Relaxed crystal structures

V40Si10C21 (Amm2), no spin, relaxed in r2SCAN:
{"group": "Amm2", "cell": {"a": 10.343, "b": 15.187, "c": 9.805}, "sites": [["V", "4c", 0.2618, 0, 0], ["V", "8f", 0.2507, 0.2002, 0.0017], ["V", "8f", 0.2497, 0.3994, -0.0013], ["V", "2a", 0, 0, 0.417], ["V", "4d", 0, 0.2018, 0.412], ["V", "4d", 0, 0.3988, 0.4315], ["V", "2b", 0.5, 0, 0.5744], ["V", "4e", 0.5, 0.2003, 0.5815], ["V", "4e", 0.5, 0.3997, 0.5857], ["V", "4c", 0.358, 0, 0.2653], ["V", "8f", 0.358, 0.2009, 0.2636], ["V", "8f", 0.3599, 0.401, 0.262], ["V", "4c", 0.148, 0, 0.7323], ["V", "8f", 0.1446, 0.1978, 0.7408], ["V", "8f", 0.1435, 0.3989, 0.7373], ["Si", "2a", 0, 0, 0.1203], ["Si", "4d", 0, 0.2052, 0.1161], ["Si", "4d", 0, 0.3966, 0.1022], ["Si", "2b", 0.5, 0, 0.8956], ["Si", "4e", 0.5, 0.1989, 0.8927], ["Si", "4e", 0.5, 0.3986, 0.8905], ["C", "4c", 0.1892, 0, 0.3644], ["C", "8f", 0.1904, 0.2007, 0.3655], ["C", "8f", 0.1951, 0.3991, 0.3676], ["C", "4c", 0.3176, 0, 0.6321], ["C", "8f", 0.3113, 0.1993, 0.6364], ["C", "8f", 0.3117, 0.3998, 0.6378], ["C", "2a", 0, 0, 0.833]]}
